Relaxed crystal structures

EuMg3(BF4)8 (C2/m), relaxed in r2SCAN+rVV10:
{"group": "C2/m", "cell": {"a": 10.158, "b": 10.389, "c": 10.415, "beta": 116.59}, "sites": [["Eu", "2a", 0, 0, 0], ["Mg", "2b", 0, 0.5, 0], ["Mg", "4f", 0.25, 0.25, 0.5], ["B", "4i", 0.0399, 0, 0.3627], ["B", "4i", 0.4854, 0, 0.6642], ["B", "8j", 0.2424, 0.2346, 0.8268], ["F", "4i", 0.0805, 0, 0.2516], ["F", "4i", 0.1071, 0, 0.6818], ["F", "4i", 0.385, 0, 0.3424], ["F", "4i", 0.4903, 0, 0.1895], ["F", "8j", 0.0985, 0.389, 0.4041], ["F", "8j", 0.1053, 0.1114, 0.447], ["F", "8j", 0.1057, 0.2136, 0.8163], ["F", "8j", 0.158, 0.367, 0.0957], ["F", "8j", 0.1989, 0.1516, 0.0973], ["F", "8j", 0.2399, 0.2465, 0.69]]}

Mg3Mn(BF4)8 (C2/m), relaxed in r2SCAN+rVV10:
{"group": "C2/m", "cell": {"a": 10.775, "b": 10.298, "c": 10.344, "beta": 121.65}, "sites": [["Mn", "2a", 0, 0, 0], ["Mg", "2b", 0, 0.5, 0], ["Mg", "4f", 0.25, 0.25, 0.5], ["B", "4i", 0.0278, 0, 0.3512], ["B", "4i", 0.4782, 0, 0.6589], ["B", "8j", 0.2671, 0.2458, 0.8379], ["F", "4i", 0.0389, 0, 0.2207], ["F", "4i", 0.1113, 0, 0.6836], ["F", "4i", 0.3859, 0, 0.3165], ["F", "4i", 0.5201, 0, 0.2027], ["F", "8j", 0.1012, 0.3889, 0.4254], ["F", "8j", 0.104, 0.1114, 0.4377], ["F", "8j", 0.1288, 0.2426, 0.8058], ["F", "8j", 0.1524, 0.3648, 0.0771], ["F", "8j", 0.1587, 0.144, 0.0724], ["F", "8j", 0.2749, 0.2513, 0.705]]}

LiGdMg2(BF4)8 (C2/m), relaxed in r2SCAN+rVV10:
{"group": "C2/m", "cell": {"a": 10.436, "b": 10.405, "c": 10.489, "beta": 119.61}, "sites": [["Gd", "2a", 0, 0, 0], ["Li", "2b", 0, 0.5, 0], ["Mg", "4f", 0.25, 0.25, 0.5], ["B", "4i", 0.028, 0, 0.3594], ["B", "4i", 0.479, 0, 0.6604], ["B", "8j", 0.2552, 0.2334, 0.8294], ["F", "4i", 0.0409, 0, 0.2283], ["F", "4i", 0.1139, 0, 0.675], ["F", "4i", 0.3829, 0, 0.3225], ["F", "4i", 0.5207, 0, 0.2081], ["F", "8j", 0.1011, 0.3893, 0.4244], ["F", "8j", 0.1029, 0.1105, 0.4379], ["F", "8j", 0.1154, 0.2325, 0.8057], ["F", "8j", 0.1603, 0.3676, 0.0881], ["F", "8j", 0.172, 0.1496, 0.0861], ["F", "8j", 0.2601, 0.2468, 0.697]]}

NaGdMg2(BF4)8 (C2/m), relaxed in r2SCAN+rVV10:
{"group": "C2/m", "cell": {"a": 10.41, "b": 10.41, "c": 10.577, "beta": 117.68}, "sites": [["Gd", "2a", 0, 0, 0], ["Na", "2b", 0, 0.5, 0], ["Mg", "4f", 0.25, 0.25, 0.5], ["B", "4i", 0.0262, 0, 0.3574], ["B", "4i", 0.4687, 0, 0.65], ["B", "8j", 0.243, 0.2412, 0.8222], ["F", "4i", 0.025, 0, 0.2197], ["F", "4i", 0.1104, 0, 0.6617], ["F", "4i", 0.391, 0, 0.3253], ["F", "4i", 0.5456, 0, 0.2274], ["F", "8j", 0.1054, 0.3891, 0.4342], ["F", "8j", 0.103, 0.1106, 0.4286], ["F", "8j", 0.1053, 0.2495, 0.8029], ["F", "8j", 0.1833, 0.3626, 0.0979], ["F", "8j", 0.1751, 0.1448, 0.096], ["F", "8j", 0.2501, 0.2474, 0.6915]]}

GdMg3Be(BF4)7F4 (P1), relaxed in r2SCAN+rVV10:
{"group": "P1", "cell": {"a": 7.308, "b": 6.978, "c": 10.393, "alpha": 106.48, "beta": 109.59, "gamma": 91.31}, "sites": [["Gd", "1a", -0.0046, 0.0304, -0.0269], ["Mg", "1a", 0.515, 0.504, 0.0104], ["Mg", "1a", 0.005, 0.4949, 0.5206], ["Mg", "1a", 0.4978, 0.0038, 0.4959], ["Be", "1a", 0.0199, 0.4855, 0.8496], ["B", "1a", 0.4787, 0.0085, 0.8264], ["B", "1a", 1.0094, 0.5178, 0.1926], ["B", "1a", 0.5117, 0.9906, 0.167], ["B", "1a", 0.0161, 0.0283, 0.3375], ["B", "1a", 0.9723, 0.9576, 0.629], ["B", "1a", 0.4978, 0.4822, 0.6739], ["B", "1a", 0.5215, 0.5208, 0.3467], ["F", "1a", 0.0121, 0.0461, 0.2041], ["F", "1a", 0.9408, 0.8967, 0.7406], ["F", "1a", 0.1081, 0.1203, 0.6791], ["F", "1a", 0.8866, 0.8719, 0.3165], ["F", "1a", 0.4099, 0.3637, 0.3474], ["F", "1a", 0.597, 0.6398, 0.6643], ["F", "1a", 0.499, 0.5152, 0.2046], ["F", "1a", 0.5415, 0.495, 0.8201], ["F", "1a", 0.7215, 0.5199, 0.4228], ["F", "1a", 0.4649, 0.7061, 0.4136], ["F", "1a", 0.2924, 0.4752, 0.6072], ["F", "1a", 0.5513, 0.297, 0.6036], ["F", "1a", 0.9682, 0.2082, 0.416], ["F", "1a", 0.2128, 1.0131, 0.4186], ["F", "1a", 0.0358, 0.7895, 0.5523], ["F", "1a", 0.7859, -0.0064, 0.5473], ["F", "1a", 0.9238, 0.2873, 0.8652], ["F", "1a", 0.3389, 0.8676, 0.8153], ["F", "1a", 0.1111, 0.6814, 0.1931], ["F", "1a", 0.6397, 0.1446, 0.1806], ["F", "1a", 0.8056, 0.4912, 0.1051], ["F", "1a", 0.552, 0.8047, 0.0905], ["F", "1a", 0.2417, 0.5013, 0.9304], ["F", "1a", 0.4595, 0.2014, 0.9078], ["F", "1a", 0.0883, 0.3446, 0.1322], ["F", "1a", 0.3166, 0.0154, 0.0845], ["F", "1a", 0.958, 0.6957, 0.9243], ["F", "1a", 0.6687, 0.9686, 0.9058], ["F", "1a", -0.0301, 0.4765, 0.6906], ["F", "1a", 0.4806, 0.009, 0.6916], ["F", "1a", 1.0258, 0.5142, 0.3301], ["F", "1a", 0.5084, 0.9833, 0.2998]]}

EuMg3(BF4)8 (P-1), relaxed in r2SCAN+rVV10:
{"group": "P-1", "cell": {"a": 9.032, "b": 10.54, "c": 7.408, "alpha": 111.28, "beta": 127.64, "gamma": 87.77}, "sites": [["Eu", "1a", 0, 0, 0], ["Mg", "1c", 0, 0.5, 0], ["Mg", "2i", 0.5104, 0.2578, 0.0083], ["B", "2i", 0.5105, 0.0827, 0.3171], ["B", "2i", 0.4708, 0.5791, 0.2995], ["B", "2i", 0.9612, 0.3476, 0.2834], ["B", "2i", 0.9565, 0.8121, 0.3056], ["F", "2i", 0.3445, 0.0886, 0.2935], ["F", "2i", 0.5189, 0.1719, 0.2156], ["F", "2i", 0.4845, 0.9407, 0.1639], ["F", "2i", 0.6701, 0.1233, 0.5606], ["F", "2i", 0.2875, 0.572, 0.2401], ["F", "2i", 0.4698, 0.4438, 0.1601], ["F", "2i", 0.4889, 0.6729, 0.2121], ["F", "2i", 0.6138, 0.6236, 0.5503], ["F", "2i", -0.0778, 0.2197, 0.0945], ["F", "2i", -0.0281, 0.9171, 0.2404], ["F", "2i", -0.0061, 0.4554, 0.2306], ["F", "2i", -0.0447, 0.6842, 0.1471], ["F", "2i", 0.7891, 0.3493, 0.2526], ["F", "2i", 0.772, 0.7983, 0.2433], ["F", "2i", 0.1146, 0.3655, 0.5177], ["F", "2i", 0.0986, 0.8455, 0.5533]]}

EuMg3(BF4)8 (P-1), relaxed in r2SCAN+rVV10:
{"group": "P-1", "cell": {"a": 9.189, "b": 10.42, "c": 7.342, "alpha": 134.93, "beta": 90.36, "gamma": 90.41}, "sites": [["Eu", "1a", 0, 0, 0], ["Mg", "1c", 0, 0.5, 0], ["Mg", "2i", 0.5022, 0.2498, -0.0145], ["B", "2i", 0.3733, 0.1559, 0.2938], ["B", "2i", 0.3315, 0.6492, 0.2961], ["B", "2i", 0.8265, 0.4396, 0.3256], ["B", "2i", 0.8281, 0.9011, 0.3331], ["F", "2i", 0.2506, 0.0766, 0.1305], ["F", "2i", 0.4532, 0.244, 0.2404], ["F", "2i", 0.4553, 1.0111, 0.2238], ["F", "2i", 0.3424, 0.2776, 0.5472], ["F", "2i", 0.1923, 0.5991, 0.1744], ["F", "2i", 0.4107, 0.4888, 0.1694], ["F", "2i", 0.4064, 0.7478, 0.2564], ["F", "2i", 0.3167, 0.7501, 0.5482], ["F", "2i", 0.9107, 0.2956, 0.2442], ["F", "2i", 0.8926, 1.0113, 0.3106], ["F", "2i", 0.9094, 0.5234, 0.2668], ["F", "2i", 0.9157, 0.7427, 0.1893], ["F", "2i", 0.696, 0.3645, 0.1749], ["F", "2i", 0.6883, 0.8464, 0.2133], ["F", "2i", 0.8011, 0.5605, 0.5812], ["F", "2i", 0.821, 0.9911, 0.5843]]}

LiGdMg2(BF4)8 (P-1), relaxed in r2SCAN+rVV10:
{"group": "P-1", "cell": {"a": 9.148, "b": 10.334, "c": 7.309, "alpha": 134.93, "beta": 90.05, "gamma": 90.67}, "sites": [["Gd", "1a", 0, 0, 0], ["Li", "1c", 0, 0.5, 0], ["Mg", "2i", 0.5014, 0.2546, -0.0104], ["B", "2i", 0.3638, 0.1607, 0.3041], ["B", "2i", 0.3282, 0.6541, 0.3022], ["B", "2i", 0.8288, 0.4339, 0.3172], ["B", "2i", 0.827, 0.9004, 0.3233], ["F", "2i", 0.224, 0.097, 0.1674], ["F", "2i", 0.4357, 0.2447, 0.239], ["F", "2i", 0.4362, 0.0023, 0.2015], ["F", "2i", 0.3434, 0.2786, 0.5596], ["F", "2i", 0.1913, 0.6105, 0.1923], ["F", "2i", 0.4073, 0.4899, 0.1748], ["F", "2i", 0.41, 0.7493, 0.2571], ["F", "2i", 0.3243, 0.7608, 0.561], ["F", "2i", 0.9113, 0.2718, 0.2113], ["F", "2i", 0.9005, 0.0065, 0.2837], ["F", "2i", 0.9083, 0.5161, 0.262], ["F", "2i", 0.9041, 0.7427, 0.1855], ["F", "2i", 0.6933, 0.3616, 0.1806], ["F", "2i", 0.6846, 0.8633, 0.2165], ["F", "2i", 0.812, 0.5431, 0.5738], ["F", "2i", 0.823, 1.0068, 0.5813]]}

GdCuMg2(BF4)8 (P-1), relaxed in r2SCAN+rVV10:
{"group": "P-1", "cell": {"a": 9.478, "b": 10.213, "c": 7.176, "alpha": 135.47, "beta": 91.83, "gamma": 90.86}, "sites": [["Gd", "1a", 0, 0, 0], ["Cu", "1c", 0, 0.5, 0], ["Mg", "2i", 0.5005, 0.2535, -0.0056], ["B", "2i", 0.3607, 0.1613, 0.3026], ["B", "2i", 0.3391, 0.6553, 0.2957], ["B", "2i", 0.825, 0.4395, 0.3398], ["B", "2i", 0.8224, 0.9191, 0.3343], ["F", "2i", 0.222, 0.1055, 0.1694], ["F", "2i", 0.4289, 0.2583, 0.2547], ["F", "2i", 0.4275, -0.005, 0.1754], ["F", "2i", 0.3498, 0.2712, 0.5635], ["F", "2i", 0.2057, 0.6118, 0.1748], ["F", "2i", 0.4105, 0.4868, 0.1591], ["F", "2i", 0.4173, 0.7588, 0.2622], ["F", "2i", 0.3371, 0.7594, 0.5588], ["F", "2i", 0.9033, 0.2702, 0.1975], ["F", "2i", 0.8938, 0.0349, 0.3105], ["F", "2i", 0.8965, 0.5462, 0.3172], ["F", "2i", 0.8899, 0.7541, 0.1723], ["F", "2i", 0.6889, 0.375, 0.2055], ["F", "2i", 0.6806, 0.8866, 0.2339], ["F", "2i", 0.8188, 0.5333, 0.5982], ["F", "2i", 0.8295, 0.0154, 0.5957]]}

GdMg3(BF4)8 (P-1), relaxed in r2SCAN+rVV10:
{"group": "P-1", "cell": {"a": 9.127, "b": 10.654, "c": 7.377, "alpha": 136.02, "beta": 89.67, "gamma": 90.34}, "sites": [["Gd", "1a", 0, 0, 0], ["Mg", "1c", 0, 0.5, 0], ["Mg", "2i", 0.5008, 0.2539, -0.0063], ["B", "2i", 0.3662, 0.1467, 0.2822], ["B", "2i", 0.3317, 0.6526, 0.3026], ["B", "2i", 0.8265, 0.4278, 0.3073], ["B", "2i", 0.8261, 0.8939, 0.3255], ["F", "2i", 0.2516, 0.0586, 0.0984], ["F", "2i", 0.4485, 0.2407, 0.2439], ["F", "2i", 0.4517, 0.008, 0.2199], ["F", "2i", 0.3204, 0.2652, 0.5323], ["F", "2i", 0.1961, 0.593, 0.1689], ["F", "2i", 0.4126, 0.499, 0.1996], ["F", "2i", 0.4126, 0.7366, 0.2466], ["F", "2i", 0.3087, 0.769, 0.5613], ["F", "2i", 0.8968, 0.262, 0.1701], ["F", "2i", 0.8966, -0.0288, 0.2544], ["F", "2i", 0.9103, 0.5097, 0.2525], ["F", "2i", 0.9115, 0.7418, 0.2163], ["F", "2i", 0.6847, 0.382, 0.1956], ["F", "2i", 0.6861, 0.8342, 0.2045], ["F", "2i", 0.8199, 0.5367, 0.5676], ["F", "2i", 0.8155, 1.0153, 0.5886]]}

EuMg3(BF4)8 (C2/m), relaxed in r2SCAN+rVV10:
{"group": "C2/m", "cell": {"a": 11.543, "b": 10.745, "c": 8.277, "beta": 90.46}, "sites": [["Eu", "2a", 0, 0, 0], ["Mg", "2b", 0, 0.5, 0], ["Mg", "4h", 0, 0.2515, 0.5], ["B", "4i", 0.0953, 0, 0.6483], ["B", "4i", 0.3642, 0, 0.357], ["B", "8j", 0.139, 0.2675, 0.162], ["F", "4i", 0.0196, 0, 0.2963], ["F", "4i", 0.1672, 0, 0.7814], ["F", "4i", 0.2553, 0, 0.3002], ["F", "4i", 0.4462, 0, 0.2284], ["F", "8j", 0.0407, 0.2549, 0.2684], ["F", "8j", 0.111, 0.1086, 0.5537], ["F", "8j", 0.1117, 0.3929, 0.546], ["F", "8j", 0.1176, 0.3771, 0.0694], ["F", "8j", 0.1356, 0.168, 0.0537], ["F", "8j", 0.2377, 0.2726, 0.2482]]}

EuMg3(BF4)8 (P1), relaxed in r2SCAN+rVV10:
{"group": "P1", "cell": {"a": 9.044, "b": 10.458, "c": 7.448, "alpha": 134.14, "beta": 91.5, "gamma": 89.82}, "sites": [["Eu", "1a", 0.0412, 0.0488, 0.1067], ["Mg", "1a", -0.0034, 0.5062, 0.018], ["Mg", "1a", 0.5033, 0.2408, 0.9767], ["Mg", "1a", 0.5022, 0.736, -0.0103], ["B", "1a", 0.3794, 0.1142, 0.2323], ["B", "1a", 0.6678, 0.8556, 0.7193], ["B", "1a", 0.336, 0.6378, 0.2845], ["B", "1a", 0.667, 0.3463, 0.6965], ["B", "1a", 0.8198, 0.4257, 0.3105], ["B", "1a", 0.1619, 0.5757, 0.6858], ["B", "1a", 0.8188, 0.8804, 0.3089], ["B", "1a", 0.1605, 0.1009, 0.6838], ["F", "1a", 0.3013, 0.9974, 1.002], ["F", "1a", 0.8116, 0.9077, 0.8159], ["F", "1a", 0.4634, 0.2304, 0.2375], ["F", "1a", 0.5949, 0.7962, 0.8209], ["F", "1a", 0.4646, 0.008, 0.246], ["F", "1a", 0.5894, 1.0094, 0.8056], ["F", "1a", 0.2815, 0.2122, 0.4252], ["F", "1a", 0.6598, 0.726, 0.4671], ["F", "1a", 0.1836, 0.6088, 0.2117], ["F", "1a", 0.7977, 0.4221, 0.8519], ["F", "1a", 0.3983, 0.4685, 0.1539], ["F", "1a", 0.5791, 0.4869, 0.7646], ["F", "1a", 0.4025, 0.7104, 0.2002], ["F", "1a", 0.5829, 0.2623, 0.7505], ["F", "1a", 0.3517, 0.7469, 0.5331], ["F", "1a", 0.7029, 0.2299, 0.4542], ["F", "1a", 0.8827, 0.2615, 0.1915], ["F", "1a", 0.0901, 0.7271, 0.7748], ["F", "1a", 0.8685, -0.0713, 0.1867], ["F", "1a", 0.0937, 1.0252, 0.7576], ["F", "1a", 0.9102, 0.505, 0.256], ["F", "1a", 0.0886, 0.5117, 0.7803], ["F", "1a", 0.9147, 0.7462, 0.2429], ["F", "1a", 0.0922, 0.2682, 0.8106], ["F", "1a", 0.6781, 0.3856, 0.1926], ["F", "1a", 0.3104, 0.6254, 0.7867], ["F", "1a", 0.6758, 0.8031, 0.2046], ["F", "1a", 0.313, 0.1356, 0.7628], ["F", "1a", 0.8117, 0.5321, 0.5601], ["F", "1a", 0.16, 0.4442, 0.4303], ["F", "1a", 0.8175, 1.0208, 0.5599], ["F", "1a", 0.1466, -0.006, 0.4299]]}

Mg3Mn(BF4)8 (C2/m), relaxed in r2SCAN+rVV10:
{"group": "C2/m", "cell": {"a": 10.779, "b": 10.3, "c": 8.803, "beta": 90.31}, "sites": [["Mg", "2a", 0, 0, 0], ["Mg", "4h", 0, 0.2487, 0.5], ["Mn", "2b", 0, 0.5, 0], ["B", "4i", 0.1474, 0, 0.6604], ["B", "4i", 0.3506, 0, 0.3529], ["B", "8j", 0.1518, 0.2443, 0.162], ["F", "4i", 0.077, 0, 0.7964], ["F", "4i", 0.2279, 0, 0.3226], ["F", "4i", 0.2702, 0, 0.6891], ["F", "4i", 0.4237, 0, 0.2196], ["F", "8j", 0.0778, 0.2465, 0.2951], ["F", "8j", 0.1116, 0.111, 0.575], ["F", "8j", 0.1154, 0.1345, 0.0746], ["F", "8j", 0.1147, 0.3886, 0.5615], ["F", "8j", 0.1208, 0.3554, 0.0746], ["F", "8j", 0.2258, 0.2579, 0.806]]}

Mg3Mn(BF4)8 (P2/m), relaxed in r2SCAN+rVV10:
{"group": "P2/m", "cell": {"a": 6.868, "b": 10.366, "c": 7.52, "beta": 92.63}, "sites": [["Mg", "1a", 0, 0, 0], ["Mg", "2l", 0.5, 0.2487, 0.5], ["Mn", "1b", 0, 0.5, 0], ["B", "2m", 0.3952, 0, 0.2613], ["B", "2n", 0.4067, 0.5, 0.2676], ["B", "4o", 0.1805, 0.2469, 0.8215], ["F", "2m", 0.264, 0, 0.1126], ["F", "2m", 0.4171, 0, 0.7842], ["F", "2n", 0.2877, 0.5, 0.1113], ["F", "2n", 0.4009, 0.5, 0.764], ["F", "4o", 0.0511, 0.3541, 0.81], ["F", "4o", 0.0622, 0.1343, 0.8229], ["F", "4o", 0.283, 0.2448, 0.6625], ["F", "4o", 0.2994, 0.2535, 0.9688], ["F", "4o", 0.3542, 0.1109, 0.3654], ["F", "4o", 0.3574, 0.3889, 0.368]]}

Mg3Mn(BF4)8 (C2/m), relaxed in r2SCAN+rVV10:
{"group": "C2/m", "cell": {"a": 8.77, "b": 5.139, "c": 21.695, "beta": 89.62}, "sites": [["Mn", "2a", 0, 0, 0], ["Mg", "4i", 0.0005, 0, 0.2522], ["Mg", "2c", 0, 0, 0.5], ["B", "4i", 0.3469, 0, 0.0791], ["B", "4i", 0.6594, 0, 0.1789], ["B", "4i", 0.3417, 0, 0.3259], ["B", "4i", 0.6593, 0, 0.4261], ["F", "4i", 0.2217, 0, 0.0379], ["F", "4i", 0.7943, 0, 0.2146], ["F", "4i", 0.2045, 0, 0.2913], ["F", "4i", 0.7974, 0, 0.46], ["F", "4i", 0.3045, 0, 0.1389], ["F", "4i", 0.6904, 0, 0.118], ["F", "4i", 0.3149, 0, 0.3871], ["F", "4i", 0.6846, 0, 0.3648], ["F", "8j", 0.9368, 0.2784, 0.0647], ["F", "8j", 0.0724, 0.278, 0.1962], ["F", "8j", 0.927, 0.2775, 0.3078], ["F", "8j", 0.0745, 0.2774, 0.4446]]}
